Relaxed surfaces of NiFeP (P-62m)

Miller indices refer to the conventional cell with roughly a = 5.8 Å, c = 3.5 Å. A slab's termination, or an adsorbate's site, needn't be the most stable one. Unless it was free, the lattice is the bulk crystal's, which may come from another functional.

A (11-21) slab (30 Fe, 30 Ni and 30 P atoms), relaxed in r2SCAN with the first 30 atoms held:
90
Lattice="9.0553 0 0 0 10.0252 0 0 0 24.2048" pbc="T T F"
Fe 3.186 2.037 10.219
Fe 7.713 2.976 10.219
Fe 7.713 7.05 10.219
Fe 3.186 7.988 10.219
P 5.638 1.657 10.443
P 1.111 3.355 10.443
P 1.111 6.67 10.443
P 5.638 8.368 10.443
P 8.818 0 11.531
P 4.29 5.013 11.531
Ni 2.055 0 11.566
Ni 6.583 5.013 11.566
Fe 4.66 0 11.971
Fe 0.132 5.013 11.971
Ni 7.037 1.288 12.105
Ni 2.509 3.725 12.105
Ni 2.509 6.3 12.105
Ni 7.037 8.737 12.105
Fe 0.535 2.037 12.449
Fe 5.062 2.976 12.449
Fe 5.062 7.05 12.449
Fe 0.535 7.988 12.449
P 2.988 1.657 12.674
P 7.515 3.355 12.674
P 7.515 6.67 12.674
P 2.988 8.368 12.674
P 6.167 0 13.762
Ni 8.46 0 13.796
P 1.639 5.013 13.762
Ni 3.932 5.013 13.796
P 5.014 0 7.018
P 0.486 5.013 7.018
Ni 7.204 0 7.265
Ni 2.677 5.013 7.265
Fe 0.861 0 7.581
Fe 5.389 5.013 7.581
Ni 3.266 1.253 7.671
Ni 7.793 3.759 7.671
Ni 7.793 6.266 7.671
Ni 3.266 8.772 7.671
P 8.314 1.702 8.011
Fe 5.837 2.036 8.034
Fe 1.309 2.977 8.034
P 3.786 3.311 8.011
P 3.786 6.714 8.011
Fe 1.309 7.048 8.034
Fe 5.837 7.99 8.034
P 8.314 8.324 8.011
P 2.402 0 9.27
P 6.93 5.013 9.27
Ni 4.727 0 9.355
Ni 0.199 5.013 9.355
Fe 7.312 0 9.755
Fe 2.784 5.013 9.755
Ni 0.584 1.294 9.867
Ni 5.112 3.719 9.867
Ni 5.112 6.306 9.867
Ni 0.584 8.732 9.867
Fe 2.032 0 14.203
Fe 6.559 5.013 14.203
Ni 4.39 1.268 14.316
Ni 8.918 3.745 14.316
Ni 8.918 6.28 14.316
Ni 4.39 8.758 14.316
Fe 6.946 2.009 14.669
Fe 2.418 3.004 14.669
Fe 2.418 7.021 14.669
Fe 6.946 8.016 14.669
P 0.344 1.648 14.901
P 4.872 3.364 14.901
P 4.872 6.661 14.901
P 0.344 8.377 14.901
P 3.52 0 16.136
Ni 5.764 0 16.128
Ni 1.236 5.013 16.128
P 8.047 5.013 16.136
Fe 8.353 0 16.408
Fe 3.825 5.013 16.408
Ni 1.754 1.263 16.503
Ni 6.281 3.75 16.503
Ni 6.281 6.275 16.503
Ni 1.754 8.763 16.503
Fe 4.294 2.156 16.765
Fe 8.822 2.857 16.765
Fe 8.822 7.168 16.765
Fe 4.294 7.869 16.765
P 6.783 1.726 17.138
P 2.255 3.286 17.138
P 2.255 6.739 17.138
P 6.783 8.299 17.138

A (30-32) slab (30 Fe, 30 Ni and 30 P atoms), relaxed in r2SCAN:
90
Lattice="5.8303 0 0 0 14.4402 0 0 0 25.5146" pbc="T T F"
Ni 2.194 4.224 7.222
P 2.86 2.167 7.291
P 0.07 4.59 7.263
Fe 1.228 6.667 7.261
P 0.003 14.139 7.351
Fe 0.53 2.25 7.517
Ni 1.5 9.306 7.538
Ni 2.11 0.089 7.712
Fe 1.094 12.081 7.752
P 2.976 10.735 8.198
P 5.726 8.159 8.349
Ni 5.107 10.271 8.354
Fe 4.214 12.739 8.382
Ni 4.376 0.945 8.471
P 2.958 5.832 8.453
Fe 4.239 3.571 8.629
Fe 3.389 8.264 8.636
Ni 5.072 6.068 8.79
Ni 2.219 1.877 9.505
Fe 1.168 4.293 9.499
P 0 2.099 9.741
P 2.913 14.13 9.711
Ni 1.471 6.937 9.793
P 0.007 11.751 9.795
Fe 0.524 14.163 9.787
Fe 1.216 9.601 10.036
Ni 2.223 11.969 10.041
Ni 5.106 7.884 10.616
Fe 4.069 10.26 10.731
P 2.934 3.33 10.936
Fe 3.457 5.708 10.902
P 5.781 5.737 10.928
P 2.921 8.112 10.971
Ni 4.397 12.915 11.015
Fe 4.086 1.137 11.214
Ni 5.091 3.577 11.198
Fe 1.162 1.811 11.868
Ni 2.179 13.819 11.864
Ni 1.469 4.49 12.121
P 5.817 9.289 12.158
Fe 0.549 11.683 12.201
P 2.888 11.676 12.181
P 0.01 14.084 12.17
Fe 1.142 7.144 12.433
Ni 2.157 9.548 12.469
Ni 5.072 5.359 13.045
Fe 4.057 7.763 13.082
P 2.925 0.823 13.344
Fe 3.464 3.224 13.313
P 5.803 3.231 13.333
P 2.901 5.618 13.356
Ni 4.384 10.417 13.394
Fe 4.077 13.096 13.647
Ni 5.094 1.088 13.65
Ni 2.176 11.33 14.317
Fe 1.17 13.77 14.3
Ni 1.482 1.992 14.499
P 0.006 6.795 14.543
Fe 0.542 9.199 14.612
P 2.866 9.17 14.587
P 0.019 11.576 14.578
Fe 1.154 4.646 14.783
Ni 2.191 7.023 14.899
Ni 5.138 2.938 15.473
Fe 4.131 5.305 15.478
Fe 3.439 0.744 15.728
P 2.922 3.156 15.719
Ni 4.386 7.969 15.721
P 5.828 0.777 15.803
P 2.915 12.807 15.774
Fe 4.083 10.614 16.015
Ni 5.134 13.03 16.009
Ni 2.157 8.839 16.725
Fe 0.473 6.643 16.878
Fe 1.325 11.336 16.887
Ni 1.46 13.962 17.043
Fe 1.299 2.168 17.132
P 0.043 9.075 17.061
Ni 2.192 4.636 17.16
P 2.811 6.748 17.165
P 0.061 4.172 17.315
Ni 5.025 0.378 17.802
Fe 4.007 2.826 17.762
Ni 4.415 5.6 17.976
Fe 3.445 12.657 17.997
P 2.918 0.768 18.163
P 5.775 12.74 18.223
Fe 4.144 8.239 18.253
P 2.985 10.316 18.252
Ni 5.109 10.683 18.292

A (10-10) slab (12 Fe, 12 Ni and 12 P atoms), relaxed in r2SCAN:
36
Lattice="3.4643 0 0 0 5.8303 0 0 0 33.2521" pbc="T T F"
Fe 1.732 1.419 7.285
P 0 2.954 7.343
Ni 0 5.11 7.867
P 1.732 5.797 9.039
Fe 1.732 3.459 9.053
Ni 0 1.474 9.151
Ni 0 5.086 10.407
P 0 2.929 10.756
Fe 1.732 1.158 11.149
Fe 1.732 4.061 12.085
P 0 5.813 12.46
Ni 0 2.158 12.828
Fe 1.732 0.524 14.123
P 1.732 2.864 14.114
Ni 0 4.369 14.123
Ni 0 2.156 15.407
P 0 5.816 15.779
Fe 1.732 4.061 16.157
Fe 1.732 1.146 17.094
P 0 2.901 17.472
Ni 0 5.072 17.844
Ni 0 1.454 19.128
Fe 1.732 3.439 19.128
P 1.732 5.779 19.137
Ni 0 5.073 20.423
P 0 2.898 20.791
Fe 1.732 1.146 21.166
Fe 1.732 4.074 22.102
P 0 0.015 22.495
Ni 0 2.171 22.844
Ni 0 4.39 24.1
Fe 1.732 0.544 24.198
P 1.732 2.882 24.212
Ni 0 2.195 25.384
P 0 0.04 25.908
Fe 1.732 4.335 25.966

A (10-11) slab (24 Fe, 24 Ni and 24 P atoms), relaxed in r2SCAN with the first 28 atoms held:
72
Lattice="6.7819 0 0 1.7696 10.4583 0 0 0 25.2797" pbc="T T F"
Ni 2.008 3.318 10.641
Ni 6.283 8.547 10.641
P 3.253 1.519 10.878
P 7.528 6.748 10.878
Fe 0.862 0.985 11.34
P 6.613 3.112 11.332
Fe 5.138 6.214 11.34
P 4.107 8.341 11.332
P 3.253 4.696 11.822
P 7.528 9.925 11.822
Ni 5.12 1.557 12.046
Ni 2.613 6.786 12.046
Fe 0.862 4.891 12.5
Fe 5.138 10.12 12.5
Ni 5.12 4.026 12.78
Ni 2.613 9.255 12.78
Fe 2.831 2.605 13.041
Fe 7.107 7.834 13.041
Ni 7.02 2.47 13.496
Ni 4.514 7.699 13.496
P 1.483 0.671 13.733
P 5.759 5.9 13.733
Fe 5.875 0.137 14.195
P 4.843 2.264 14.187
Fe 3.369 5.366 14.195
P 2.337 7.493 14.187
P 1.483 3.848 14.677
P 5.759 9.077 14.677
Ni 4.114 0.471 7.323
Ni 1.608 5.701 7.323
Fe 6.195 4.281 7.541
Fe 3.688 9.51 7.541
P 4.945 2.373 7.862
P 2.439 7.602 7.862
Ni 3.63 4.114 7.962
Ni 7.906 9.343 7.962
P 1.501 3.831 8.294
P 5.777 9.06 8.294
Fe 2.586 1.793 8.592
Fe 6.862 7.022 8.592
P 0.709 0.336 8.918
P 4.984 5.565 8.918
Ni 6.829 2.382 9.19
Ni 4.323 7.611 9.19
Fe 5.12 0.533 9.65
Fe 2.614 5.763 9.65
Ni 6.901 4.856 9.958
Ni 4.394 10.085 9.958
Fe 4.604 3.444 10.186
Fe 2.098 8.673 10.186
Ni 3.334 0.738 14.909
Ni 7.61 5.967 14.909
Fe 5.896 4.043 15.302
Fe 3.39 9.272 15.302
Ni 3.372 3.189 15.604
Ni 7.648 8.418 15.604
Fe 1.077 1.871 15.961
Fe 5.353 7.1 15.961
Ni 5.3 1.643 16.34
Ni 2.793 6.872 16.34
P 3.953 5.091 16.709
P 8.229 10.321 16.709
Fe 1.616 4.493 16.929
Fe 5.892 9.722 16.929
P 3.148 1.451 17.161
P 7.424 6.68 17.161
Ni 5.974 5.148 17.503
Ni 3.468 10.378 17.503
P 6.612 3.082 17.617
P 4.106 8.311 17.617
Fe 4.309 3.266 17.947
Fe 1.803 8.495 17.947
